Relaxed surfaces of CaNi7O12 (Im-3)

Miller indices refer to the conventional cell with roughly a = 7.2 Å. A slab's termination, or an adsorbate's site, needn't be the most stable one. Unless it was free, the lattice is the bulk crystal's, which may come from another functional.

A (110) slab (2 Ca, 14 Ni and 24 O atoms, net moment 8.2 μB), relaxed in RPBE with the first 16 atoms held:
40
Lattice="6.2939 0 0 -2.098 5.9339 0 0 0 24.5933" pbc="T T F"
O 1.523 3.374 10.918
Ni 1.049 1.483 10.981
Ni 4.196 1.483 10.981
Ni 0 4.45 10.981
Ni 3.147 4.45 10.981
O -1.523 5.527 11.043
O -0.575 1.968 11.944
O 2.149 5.82 11.944
O 2.047 1.334 12.649
O 3.621 3.56 12.649
O -0.051 4.487 12.845
Ca 0 0 13.55
Ni 3.147 0 13.55
Ni -1.049 2.967 13.55
Ni 2.098 2.967 13.55
O 4.247 1.447 14.255
O 1.769 0.471 7.506
O 4.341 4.109 7.506
O 4.145 1.519 7.71
Ni -1.843 5.754 8.309
Ca 2.284 2.836 8.439
Ni 3.259 0.028 8.472
Ni 5.256 2.852 8.472
O 0.214 1.595 9.123
O 0.096 4.383 9.084
O 2.763 5.201 9.123
O 2.679 0.992 10.08
O 4.154 3.078 10.08
O 0.576 2.351 14.392
O 2.171 4.607 14.392
O 2.049 0.112 15.241
O 4.774 3.965 15.241
Ni 4.28 1.424 16.102
Ni 1.094 1.548 16.105
Ni 0.088 4.388 16.139
Ni 3.101 4.387 16.105
O 5.769 0.371 16.275
O 2.807 2.466 16.432
O 0.064 2.778 16.965
O 1.599 4.947 16.965

A (110) slab (2 Ca, 14 Ni and 24 O atoms, net moment 8.1 μB), relaxed in RPBE with the first 27 atoms held:
40
Lattice="6.2939 0 0 -2.098 5.9339 0 0 0 24.5933" pbc="T T F"
O 1.769 0.471 6.256
O 4.341 4.109 6.256
O 4.145 1.519 6.46
Ni -1.843 5.754 7.059
Ni 3.259 0.028 7.222
Ca 2.284 2.836 7.189
Ni 5.256 2.852 7.222
O 0.096 4.383 7.834
O 0.214 1.595 7.873
O 2.763 5.201 7.873
O 2.679 0.992 8.83
O 4.154 3.078 8.83
Ni 1.049 1.483 9.731
Ni 4.196 1.483 9.731
O 1.523 3.374 9.668
Ni 0 4.45 9.731
Ni 3.147 4.45 9.731
O -1.523 5.527 9.793
O -0.575 1.968 10.694
O 2.149 5.82 10.694
O 2.047 1.334 11.399
O 3.621 3.56 11.399
O -0.051 4.487 11.595
Ca 0 0 12.3
Ni 3.147 0 12.3
Ni -1.049 2.967 12.3
Ni 2.098 2.967 12.3
O 4.331 1.388 13.045
O 0.585 2.362 13.151
O 2.164 4.595 13.151
O 2.052 0.105 13.98
O 4.781 3.965 13.98
Ni 4.312 1.401 14.887
Ni 1.112 1.536 14.858
Ni 0.101 4.379 14.875
Ni 3.119 4.373 14.858
O 5.799 0.35 15.077
O 2.829 2.45 15.182
O 0.073 2.768 15.709
O 1.61 4.942 15.709

A (110) slab with H added as an adsorbate (2 Ca, 1 H, 14 Ni and 24 O atoms, net moment 7.1 μB), relaxed in RPBE with the first 27 atoms held:
41
Lattice="6.2939 0 0 -2.098 5.9339 0 0 0 24.5933" pbc="T T F"
O 1.769 0.471 6.256
O 4.341 4.109 6.256
O 4.145 1.519 6.46
Ni -1.843 5.754 7.059
Ni 3.259 0.028 7.222
Ca 2.284 2.836 7.189
Ni 5.256 2.852 7.222
O 0.096 4.383 7.834
O 0.214 1.595 7.873
O 2.763 5.201 7.873
O 2.679 0.992 8.83
O 4.154 3.078 8.83
Ni 1.049 1.483 9.731
Ni 4.196 1.483 9.731
O 1.523 3.374 9.668
Ni 0 4.45 9.731
Ni 3.147 4.45 9.731
O -1.523 5.527 9.793
O -0.575 1.968 10.694
O 2.149 5.82 10.694
O 2.047 1.334 11.399
O 3.621 3.56 11.399
O -0.051 4.487 11.595
Ca 0 0 12.3
Ni 3.147 0 12.3
Ni -1.049 2.967 12.3
Ni 2.098 2.967 12.3
O 4.336 1.42 13.046
O 0.591 2.296 13.14
O 2.082 4.564 13.215
O 4.767 4.154 13.836
O 2.266 0.168 14.21
Ni 1.036 1.48 14.844
Ni 4.391 1.49 14.919
Ni 3.165 4.346 14.868
Ni -0.025 4.351 14.879
O 5.771 0.276 15.102
O 2.912 2.536 15.23
O -0.244 2.668 15.598
O 1.548 4.669 15.957
H 1.554 3.945 16.611

A (110) slab (2 Ca, 14 Ni and 24 O atoms, net moment 8.1 μB), relaxed in RPBE with the first 27 atoms held:
40
Lattice="6.2939 0 0 -2.098 5.9339 0 0 0 24.5933" pbc="T T F"
O 1.769 0.471 6.256
O 4.341 4.109 6.256
O 4.145 1.519 6.46
Ni -1.843 5.754 7.059
Ni 3.259 0.028 7.222
Ca 2.284 2.836 7.189
Ni 5.256 2.852 7.222
O 0.096 4.383 7.834
O 0.214 1.595 7.873
O 2.763 5.201 7.873
O 2.679 0.992 8.83
O 4.154 3.078 8.83
Ni 1.049 1.483 9.731
Ni 4.196 1.483 9.731
O 1.523 3.374 9.668
Ni 0 4.45 9.731
Ni 3.147 4.45 9.731
O -1.523 5.527 9.793
O -0.575 1.968 10.694
O 2.149 5.82 10.694
O 2.047 1.334 11.399
O 3.621 3.56 11.399
O -0.051 4.487 11.595
Ca 0 0 12.3
Ni 3.147 0 12.3
Ni -1.049 2.967 12.3
Ni 2.098 2.967 12.3
O 4.35 1.411 13.04
O 2.17 4.607 13.136
O 0.599 2.38 13.181
O 4.754 4.098 13.89
O 2.235 0.136 14.133
Ni 1.039 1.452 14.857
Ni 4.369 1.467 14.908
Ni 0.03 4.301 14.876
Ni 3.07 4.323 14.859
O 5.762 0.272 15.086
O 2.852 2.472 15.19
O -0.232 2.618 15.62
O 1.535 4.656 15.779

A (110) slab (2 Ca, 14 Ni and 24 O atoms, net moment 12.5 μB), relaxed in r2SCAN with the first 20 atoms held:
40
Lattice="6.1619 0 0 -2.054 5.8095 0 0 0 24.4111" pbc="T T F"
O 1.631 0.551 6.293
O 4.132 4.088 6.293
O 4.047 1.496 6.497
Ni -1.937 5.726 7.13
Ni 3.085 0.06 7.22
Ca 2.172 2.821 7.156
Ni 5.08 2.881 7.22
O 0.098 4.288 7.782
O 0.107 1.605 7.974
O 2.631 5.174 7.974
O 2.599 0.96 8.79
O 4.069 3.04 8.79
O 1.506 3.292 9.629
Ni 1.027 1.452 9.675
Ni 4.108 1.452 9.675
Ni 0 4.357 9.675
Ni 3.081 4.357 9.675
O -1.506 5.422 9.721
O -0.548 1.945 10.62
O 2.091 5.678 10.62
O 2.038 1.3 11.283
O 3.562 3.455 11.283
O -0.064 4.402 11.512
Ni 2.029 2.922 12.117
Ni 3.078 0.018 12.204
Ni 5.117 2.902 12.204
Ca -2.039 5.799 12.199
O 4.222 1.371 12.93
O 0.551 2.363 13.025
O 2.064 4.502 13.025
O 1.961 0.144 13.75
O 4.626 3.913 13.75
Ni 0.054 4.319 14.632
Ni 1.054 1.518 14.674
Ni 3.028 4.309 14.674
Ni 4.224 1.37 14.794
O 5.715 0.316 14.859
O 2.705 2.445 14.973
O -0.073 2.709 15.471
O 1.529 4.975 15.471

A (110) slab (2 Ca, 14 Ni and 24 O atoms, net moment 12.9 μB), relaxed in r2SCAN with the first 20 atoms held:
40
Lattice="6.1619 0 0 -2.054 5.8095 0 0 0 24.4111" pbc="T T F"
O -0.054 2.706 6.418
O 1.539 4.958 6.418
O 2.695 2.452 6.94
O 5.692 0.332 7.118
Ni 4.199 1.388 7.174
Ni 1.051 1.509 7.223
Ni 3.035 4.316 7.223
Ni 0.066 4.31 7.26
O 1.984 0.139 8.137
O 4.638 3.893 8.137
O 0.554 2.351 8.859
O 2.076 4.503 8.859
O 4.145 1.426 9.049
Ca 0 0 9.721
Ni 3.081 0 9.721
Ni -1.027 2.905 9.721
Ni 2.054 2.905 9.721
O -0.037 4.383 10.392
O 2.017 1.294 10.62
O 3.56 3.477 10.62
O -0.525 1.912 11.276
O 2.13 5.667 11.276
Ni 1.032 1.442 12.243
Ni 4.112 1.45 12.162
O 1.529 3.276 12.183
Ni 3.092 4.356 12.243
Ni 0.045 4.325 12.261
O -1.468 5.395 12.36
O 2.62 0.946 13.085
O 4.09 3.024 13.085
O 0.117 1.607 13.926
O 2.632 5.163 13.926
O 0.224 4.199 14.142
Ni 3.104 0.043 14.662
Ni 5.102 2.869 14.662
Ni -1.928 5.721 14.714
Ca 2.199 2.802 14.755
O 4.041 1.5 15.384
O 1.636 0.523 15.558
O 4.16 4.092 15.558

A (110) slab with H added as an adsorbate (2 Ca, 1 H, 14 Ni and 24 O atoms, net moment 13.4 μB), relaxed in r2SCAN with the first 20 atoms held:
41
Lattice="6.1619 0 0 -2.054 5.8095 0 0 0 24.4111" pbc="T T F"
O 1.631 0.551 6.293
O 4.132 4.088 6.293
O 4.047 1.496 6.497
Ni -1.937 5.726 7.13
Ni 3.085 0.06 7.22
Ca 2.172 2.821 7.156
Ni 5.08 2.881 7.22
O 0.098 4.288 7.782
O 0.107 1.605 7.974
O 2.631 5.174 7.974
O 2.599 0.96 8.79
O 4.069 3.04 8.79
O 1.506 3.292 9.629
Ni 1.027 1.452 9.675
Ni 4.108 1.452 9.675
Ni 0 4.357 9.675
Ni 3.081 4.357 9.675
O -1.506 5.422 9.721
O -0.548 1.945 10.62
O 2.091 5.678 10.62
O 3.535 3.295 11.202
O 1.882 1.242 11.415
O -0.064 4.392 11.513
Ni 2.015 2.922 12.148
Ni 5.102 2.889 12.187
Ni 1.02 5.793 12.226
Ca 4.086 5.788 12.158
O 4.228 1.355 12.91
O 2.19 4.546 12.948
O 0.553 2.554 13.195
O 4.548 3.957 13.66
O 2.159 0.025 13.904
Ni -0.09 4.097 14.613
Ni 1.006 1.378 14.694
Ni 3.003 4.202 14.67
O 5.634 0.185 14.847
Ni 4.273 1.405 14.771
O 2.748 2.396 14.982
O -0.423 2.512 15.492
O 1.409 4.475 15.698
H 1.424 3.774 16.365

A (110) slab with H added as an adsorbate (2 Ca, 1 H, 14 Ni and 24 O atoms, net moment 13.9 μB), relaxed in r2SCAN with the first 20 atoms held:
41
Lattice="6.1619 0 0 -2.054 5.8095 0 0 0 24.4111" pbc="T T F"
O 1.631 0.551 6.293
O 4.132 4.088 6.293
O 4.047 1.496 6.497
Ni -1.937 5.726 7.13
Ni 3.085 0.06 7.22
Ca 2.172 2.821 7.156
Ni 5.08 2.881 7.22
O 0.098 4.288 7.782
O 0.107 1.605 7.974
O 2.631 5.174 7.974
O 2.599 0.96 8.79
O 4.069 3.04 8.79
O 1.506 3.292 9.629
Ni 1.027 1.452 9.675
Ni 4.108 1.452 9.675
Ni 0 4.357 9.675
Ni 3.081 4.357 9.675
O -1.506 5.422 9.721
O -0.548 1.945 10.62
O 2.091 5.678 10.62
O 2.087 1.352 11.215
O 3.544 3.614 11.39
O -0.036 4.368 11.522
Ca 0.002 0.028 12.139
Ni 3.066 0.019 12.189
Ni -1.023 2.945 12.245
Ni 2.03 2.908 12.186
O 4.076 1.549 12.926
O 0.545 2.204 13.001
O 1.919 4.403 13.271
O -1.375 4.037 13.764
O 2.14 0.331 13.995
Ni 3.888 0.796 14.615
Ni 0.185 4.421 14.729
Ni 0.971 1.622 14.767
Ni 3.186 4.383 14.78
O 5.684 0.452 14.859
O 2.789 2.457 15.287
O 0.164 2.918 15.644
O 1.629 5.112 15.716
H 2.699 2.506 16.25

A (110) slab with H added as an adsorbate (2 Ca, 1 H, 14 Ni and 24 O atoms, net moment 13.6 μB), relaxed in r2SCAN with the first 20 atoms held:
41
Lattice="6.1619 0 0 -2.054 5.8095 0 0 0 24.4111" pbc="T T F"
O -0.054 2.706 6.418
O 1.539 4.958 6.418
O 2.695 2.452 6.94
O 5.692 0.332 7.118
Ni 4.199 1.388 7.174
Ni 1.051 1.509 7.223
Ni 3.035 4.316 7.223
Ni 0.066 4.31 7.26
O 1.984 0.139 8.137
O 4.638 3.893 8.137
O 0.554 2.351 8.859
O 2.076 4.503 8.859
O 4.145 1.426 9.049
Ca 0 0 9.721
Ni 3.081 0 9.721
Ni -1.027 2.905 9.721
Ni 2.054 2.905 9.721
O -0.037 4.383 10.392
O 2.017 1.294 10.62
O 3.56 3.477 10.62
O -0.48 1.783 11.213
O 1.967 5.683 11.382
Ni 4.158 1.542 12.162
O 1.525 3.306 12.171
Ni 3.149 4.44 12.225
Ni 1.082 1.525 12.258
Ni 0.083 4.395 12.278
O -1.364 5.537 12.435
O 4.393 3.18 12.962
O 2.667 1.283 13.2
O 2.695 5.346 13.89
O 0.24 1.744 13.988
O 0.34 4.352 14.179
Ni 0.147 0.029 14.69
Ni 3.23 0.189 14.679
Ni -0.963 2.989 14.677
Ca 2.289 3.007 14.705
O 4.124 1.639 15.415
O 4.197 4.224 15.555
O 1.649 0.614 15.716
H 1.645 0.013 16.473

A (110) slab (2 Ca, 14 Ni and 24 O atoms, net moment 14.3 μB), relaxed in r2SCAN with the first 20 atoms held:
40
Lattice="6.1619 0 0 -2.054 5.8095 0 0 0 24.4111" pbc="T T F"
O 1.631 0.551 6.293
O 4.132 4.088 6.293
O 4.047 1.496 6.497
Ni -1.937 5.726 7.13
Ni 3.085 0.06 7.22
Ca 2.172 2.821 7.156
Ni 5.08 2.881 7.22
O 0.098 4.288 7.782
O 0.107 1.605 7.974
O 2.631 5.174 7.974
O 2.599 0.96 8.79
O 4.069 3.04 8.79
O 1.506 3.292 9.629
Ni 1.027 1.452 9.675
Ni 4.108 1.452 9.675
Ni 0 4.357 9.675
Ni 3.081 4.357 9.675
O -1.506 5.422 9.721
O -0.548 1.945 10.62
O 2.091 5.678 10.62
O 3.536 3.289 11.199
O 1.881 1.242 11.405
O -0.072 4.394 11.512
Ni 2.015 2.917 12.138
Ni 5.097 2.888 12.196
Ni 1.015 5.792 12.216
Ca 4.1 5.784 12.181
O 4.221 1.345 12.914
O 2.197 4.547 12.918
O 0.554 2.551 13.19
O 4.535 3.912 13.727
O 2.082 0.02 13.848
Ni -0.057 4.086 14.624
Ni 1.006 1.379 14.709
Ni 2.944 4.213 14.661
O 5.625 0.198 14.838
Ni 4.274 1.421 14.77
O 2.723 2.383 14.967
O -0.393 2.49 15.494
O 1.414 4.518 15.521

A (110) slab (2 Ca, 14 Ni and 24 O atoms, net moment 13.1 μB), relaxed in r2SCAN with the first 20 atoms held:
40
Lattice="6.1619 0 0 -2.054 5.8095 0 0 0 24.4111" pbc="T T F"
O -0.054 2.706 6.418
O 1.539 4.958 6.418
O 2.695 2.452 6.94
O 5.692 0.332 7.118
Ni 4.199 1.388 7.174
Ni 1.051 1.509 7.223
Ni 3.035 4.316 7.223
Ni 0.066 4.31 7.26
O 1.984 0.139 8.137
O 4.638 3.893 8.137
O 0.554 2.351 8.859
O 2.076 4.503 8.859
O 4.145 1.426 9.049
Ca 0 0 9.721
Ni 3.081 0 9.721
Ni -1.027 2.905 9.721
Ni 2.054 2.905 9.721
O -0.037 4.383 10.392
O 2.017 1.294 10.62
O 3.56 3.477 10.62
O -0.478 1.763 11.203
O 1.953 5.67 11.383
O 1.524 3.295 12.088
Ni 1.096 1.527 12.25
Ni 4.17 1.523 12.164
Ni 3.149 4.424 12.243
Ni 0.105 4.395 12.255
O -1.339 5.538 12.445
O 4.416 3.173 12.94
O 2.677 1.314 13.184
O 2.708 5.412 13.856
O 0.261 1.767 13.957
O 0.374 4.319 14.137
Ni -0.98 2.999 14.62
Ni 0.209 0.05 14.666
Ni 3.19 0.177 14.651
Ca 2.242 2.914 14.874
O 4.122 1.656 15.377
O 4.192 4.212 15.468
O 1.711 0.594 15.56

A (110) slab with O added as an adsorbate (2 Ca, 14 Ni and 25 O atoms, net moment 12.7 μB), relaxed in r2SCAN with the first 20 atoms held:
41
Lattice="6.1619 0 0 -2.054 5.8095 0 0 0 24.4111" pbc="T T F"
O -0.054 2.706 6.418
O 1.539 4.958 6.418
O 2.695 2.452 6.94
O 5.692 0.332 7.118
Ni 4.199 1.388 7.174
Ni 1.051 1.509 7.223
Ni 3.035 4.316 7.223
Ni 0.066 4.31 7.26
O 1.984 0.139 8.137
O 4.638 3.893 8.137
O 0.554 2.351 8.859
O 2.076 4.503 8.859
O 4.145 1.426 9.049
Ca 0 0 9.721
Ni 3.081 0 9.721
Ni -1.027 2.905 9.721
Ni 2.054 2.905 9.721
O -0.037 4.383 10.392
O 2.017 1.294 10.62
O 3.56 3.477 10.62
O -0.472 1.777 11.206
O 1.967 5.675 11.376
O 1.524 3.304 12.15
Ni 4.179 1.523 12.173
Ni 3.145 4.432 12.237
Ni 1.097 1.525 12.259
Ni 0.08 4.395 12.261
O -1.357 5.54 12.485
O 4.394 3.164 12.963
O 2.699 1.305 13.218
O 2.668 5.378 13.866
O 0.233 1.777 13.961
O 0.333 4.333 14.149
Ni 0.133 0.09 14.739
Ni 3.115 0.136 14.67
Ca 2.196 2.996 14.729
Ni -0.952 3.058 14.664
O 4.262 1.535 15.476
O 4.167 4.212 15.509
O 1.691 0.628 15.596
O 5.26 0.82 16.088

A (110) slab with O added as an adsorbate (2 Ca, 14 Ni and 25 O atoms, net moment 12.4 μB), relaxed in r2SCAN with the first 20 atoms held:
41
Lattice="6.1619 0 0 -2.054 5.8095 0 0 0 24.4111" pbc="T T F"
O 1.631 0.551 6.293
O 4.132 4.088 6.293
O 4.047 1.496 6.497
Ni -1.937 5.726 7.13
Ni 3.085 0.06 7.22
Ca 2.172 2.821 7.156
Ni 5.08 2.881 7.22
O 0.098 4.288 7.782
O 0.107 1.605 7.974
O 2.631 5.174 7.974
O 2.599 0.96 8.79
O 4.069 3.04 8.79
O 1.506 3.292 9.629
Ni 1.027 1.452 9.675
Ni 4.108 1.452 9.675
Ni 0 4.357 9.675
Ni 3.081 4.357 9.675
O -1.506 5.422 9.721
O -0.548 1.945 10.62
O 2.091 5.678 10.62
O 2.215 1.379 11.218
O 3.553 3.624 11.373
O -0.041 4.413 11.504
Ni 2.033 2.944 12.139
Ca 0.043 0.017 12.178
Ni 3.107 0.055 12.217
Ni -1.029 2.911 12.18
O 4.269 1.389 12.948
O 0.562 2.225 12.924
O 1.86 4.451 13.193
O 1.989 0.191 13.72
O 4.682 3.963 13.682
Ni 1.125 1.564 14.636
Ni 0.086 4.349 14.569
Ni 3.112 4.376 14.687
O 5.775 0.349 14.88
Ni 4.339 1.52 14.864
O 2.771 2.564 14.944
O -0.054 2.741 15.381
O 1.528 4.839 15.717
O 3.419 0.359 15.984

A (110) slab with O2H added as an adsorbate (2 Ca, 1 H, 14 Ni and 26 O atoms, net moment 11.7 μB), relaxed in r2SCAN with the first 20 atoms held:
43
Lattice="6.1619 0 0 -2.054 5.8095 0 0 0 24.4111" pbc="T T F"
O -0.054 2.706 6.418
O 1.539 4.958 6.418
O 2.695 2.452 6.94
O 5.692 0.332 7.118
Ni 4.199 1.388 7.174
Ni 1.051 1.509 7.223
Ni 3.035 4.316 7.223
Ni 0.066 4.31 7.26
O 1.984 0.139 8.137
O 4.638 3.893 8.137
O 0.554 2.351 8.859
O 2.076 4.503 8.859
O 4.145 1.426 9.049
Ca 0 0 9.721
Ni 3.081 0 9.721
Ni -1.027 2.905 9.721
Ni 2.054 2.905 9.721
O -0.037 4.383 10.392
O 2.017 1.294 10.62
O 3.56 3.477 10.62
O -0.504 1.799 11.168
O 1.993 5.659 11.43
O 1.508 3.267 12.05
Ni 1.087 1.492 12.23
Ni 4.193 1.525 12.214
Ni 0.066 4.342 12.229
Ni 3.114 4.377 12.273
O -1.38 5.488 12.393
O 4.381 3.162 13.001
O 2.669 1.283 13.22
O -0.037 1.573 13.745
O 2.653 5.107 13.958
O 0.323 4.244 14.055
Ni 3.148 0.107 14.582
Ni -1.913 5.762 14.627
Ni -0.931 2.945 14.678
Ca 2.207 2.893 15.152
O 4.101 1.536 15.364
O 1.657 0.57 15.467
O 4.264 4.195 15.555
O 0.065 2.742 16.243
H -0.226 4.579 16.634
O 0.57 3.993 16.683

A (110) slab (3 Ca, 21 Ni and 36 O atoms, net moment 20.6 μB), relaxed in r2SCAN with the first 20 atoms held:
60
Lattice="6.1619 0 0 -2.054 5.8095 0 0 0 29.2142" pbc="T T F"
O 1.506 3.292 12.541
Ni 1.027 1.452 12.587
Ni 4.108 1.452 12.587
Ni 0 4.357 12.587
Ni 3.081 4.357 12.587
O -1.506 5.422 12.632
O -0.548 1.945 13.532
O 2.091 5.678 13.532
O 2.017 1.294 14.203
O 3.56 3.477 14.203
O -0.037 4.383 14.431
Ca 0 0 15.102
Ni 3.081 0 15.102
Ni -1.027 2.905 15.102
Ni 2.054 2.905 15.102
O 4.145 1.426 15.774
O 0.548 2.333 16.002
O 2.091 4.515 16.002
O 2.017 0.132 16.673
O 4.656 3.864 16.673
O 5.549 0.433 6.943
O 2.648 2.485 7.186
Ni 0.958 1.538 7.373
Ni 2.977 4.394 7.373
Ni 4.153 1.421 7.633
O -0.254 2.822 8.147
O 1.363 5.109 8.147
Ni -0.378 4.624 8.265
O 1.427 0.531 8.974
O 4.083 4.287 8.974
O 4.026 1.51 9.448
Ni 6.141 0.015 10.033
Ni 3.091 0.018 10.056
Ni 5.122 2.889 10.056
Ca 2.074 2.891 10.175
O 0.05 4.322 10.704
O 0.107 1.608 10.918
O 2.627 5.173 10.918
O 2.599 0.961 11.646
O 4.068 3.039 11.646
Ni 1.033 1.442 17.617
Ni 4.078 1.473 17.638
O 2.592 2.525 17.574
Ni 0.018 4.344 17.559
Ni 3.093 4.355 17.617
O 5.595 0.401 17.721
O 0.053 2.768 18.482
O 1.516 4.837 18.482
O 1.505 0.602 19.301
O 4.042 4.19 19.301
O 3.915 1.589 19.51
Ni 6.07 0.065 20.094
Ni -0.983 2.92 20.065
Ca 1.93 2.992 20.112
Ni 1.027 5.763 20.065
O 0.09 4.294 20.794
O -0.015 1.686 20.931
O 2.513 5.262 20.931
O 2.956 1.521 22.286
O 3.659 2.515 22.286

A (100) slab (3 Ca, 21 Ni and 36 O atoms, net moment 16.1 μB), relaxed in r2SCAN with the first 28 atoms held:
60
Lattice="7.1152 0 0 0 7.1152 0 0 0 25.6928" pbc="T T F"
Ca 0 0 11.068
Ni 3.558 0 11.068
O 1.272 2.221 11.068
O 5.843 2.221 11.068
Ni 0 3.558 11.068
Ni 3.558 3.558 11.068
O 1.272 4.894 11.068
O 5.843 4.894 11.068
O 2.221 0 12.34
O 4.894 0 12.34
O 3.558 2.286 12.404
O 3.558 4.83 12.404
Ni 1.779 1.779 12.846
Ni 5.336 1.779 12.846
Ni 1.779 5.336 12.846
Ni 5.336 5.336 12.846
O 0 1.272 13.289
O 0 5.843 13.289
O 1.336 3.558 13.353
O 5.779 3.558 13.353
Ni 0 0 14.625
Ni 3.558 0 14.625
O 2.286 1.336 14.625
O 4.83 1.336 14.625
Ni 0 3.558 14.625
Ca 3.558 3.558 14.625
O 2.286 5.779 14.625
O 4.83 5.779 14.625
Ni 0 3.558 8.519
O 1.772 3.558 8.542
O 5.343 3.558 8.542
O 0 1.729 8.613
O 0 5.386 8.613
Ni 1.84 1.821 9.284
Ni 5.275 1.821 9.284
Ni 1.84 5.294 9.284
Ni 5.275 5.294 9.284
O 2.115 0 9.746
O 5 0 9.746
O 3.558 2.111 9.88
O 3.558 5.004 9.88
O 0 1.299 15.932
O 1.344 3.558 15.896
O 5.771 3.558 15.896
O 0 5.816 15.932
Ni 1.771 1.73 16.41
Ni 5.344 1.73 16.41
Ni 1.771 5.385 16.41
Ni 5.344 5.385 16.41
O 3.558 2.249 16.745
O 3.558 4.866 16.745
O 2.075 0 17.035
O 5.04 0 17.035
Ni 0 3.558 17.981
Ni 3.558 3.558 18.031
Ca 0 0 18.11
O 1.31 2.237 18.121
O 5.805 2.237 18.121
O 1.31 4.878 18.121
O 5.805 4.878 18.121

A (310) slab (5 Ca, 35 Ni and 60 O atoms, net moment 32.5 μB), relaxed in r2SCAN with the first 36 atoms held:
100
Lattice="7.1152 0 0 -3.5576 11.2501 0 0 0 27.0132" pbc="T T F"
O 0 0.259 11.908
O -1.336 7.793 12.01
O 1.336 7.793 12.01
O 3.558 3.955 12.071
O 2.286 1.548 12.27
O 4.83 1.548 12.27
Ni 1.779 3.375 12.412
Ni 5.336 3.375 12.412
Ni 0 9 12.412
Ca 3.558 9 12.412
O -1.272 5.202 12.555
O 1.272 5.202 12.555
O 0 2.795 12.753
O -1.336 10.207 12.815
O 1.336 10.207 12.815
O 3.558 6.491 12.917
Ni 0 1.125 13.537
Ni 3.558 1.125 13.537
Ni -1.779 6.75 13.537
Ni 1.779 6.75 13.537
O 0 7.01 14.158
O 2.221 3.293 14.26
O 4.894 3.293 14.26
O 3.558 10.705 14.321
O -2.286 8.298 14.52
O 2.286 8.298 14.52
Ca 0 4.5 14.662
Ni 3.558 4.5 14.662
Ni -1.779 10.125 14.662
Ni 1.779 10.125 14.662
O 2.286 0.702 14.805
O 4.83 0.702 14.805
O 0 9.545 15.003
O 2.221 5.707 15.065
O 4.894 5.707 15.065
O 0 1.991 15.167
O 2.112 5.162 7.511
O 5.003 5.162 7.511
Ca 0 6.361 7.881
Ni 3.558 6.258 8.003
O -2.219 7.493 8.29
O 2.219 7.493 8.29
O 0 3.892 8.508
Ni 1.713 4.413 9.071
Ni 5.402 4.413 9.071
O 0 8.089 9.473
Ni 0 9.856 9.503
Ni 3.558 10.737 9.501
O 1.231 0.854 9.612
O 5.884 0.854 9.612
O 3.558 4.764 9.57
Ni -1.823 7.731 10.037
Ni 1.823 7.731 10.037
O -2.115 9.654 9.99
O 2.115 9.654 9.99
Ni 0 2.181 10.062
O -1.317 5.954 10.129
O 1.317 5.954 10.129
Ca 3.558 2.263 10.33
O 1.425 3.28 10.531
O 5.69 3.28 10.531
O 3.558 7.359 10.606
O 0 11.245 10.592
Ni 1.786 0.019 11.284
Ni 5.329 0.019 11.284
Ni 3.558 5.627 11.277
Ni 0 5.658 11.352
Ni 1.788 2.275 15.771
Ni 5.328 2.275 15.771
Ni 3.558 7.871 15.802
Ni 0 7.847 15.878
O 3.558 2.528 16.446
O -2.251 10.027 16.475
O 2.251 10.027 16.475
O 0 6.163 16.696
Ni 0 0.001 16.842
O 1.254 3.825 16.785
O 5.861 3.825 16.785
Ca 0 11.16 16.893
Ni 1.838 5.612 16.957
Ni 5.278 5.612 16.957
O -2.213 7.464 17.016
O 2.213 7.464 17.016
O 1.379 1.167 17.155
O 5.736 1.167 17.155
O 0 8.743 17.516
O 3.558 4.992 17.6
Ni 0 3.212 18.028
Ni -1.855 9.013 18.056
Ni 1.855 9.013 18.056
Ni 3.558 3.206 18.162
O 3.558 8.973 18.732
O 0 0.279 19.019
Ni 1.721 0.96 18.993
Ni 5.394 0.96 18.993
O 3.558 1.561 18.97
O -1.294 10.474 18.995
O 1.294 10.474 18.995
O 1.363 2.745 19.122
O 5.752 2.745 19.122
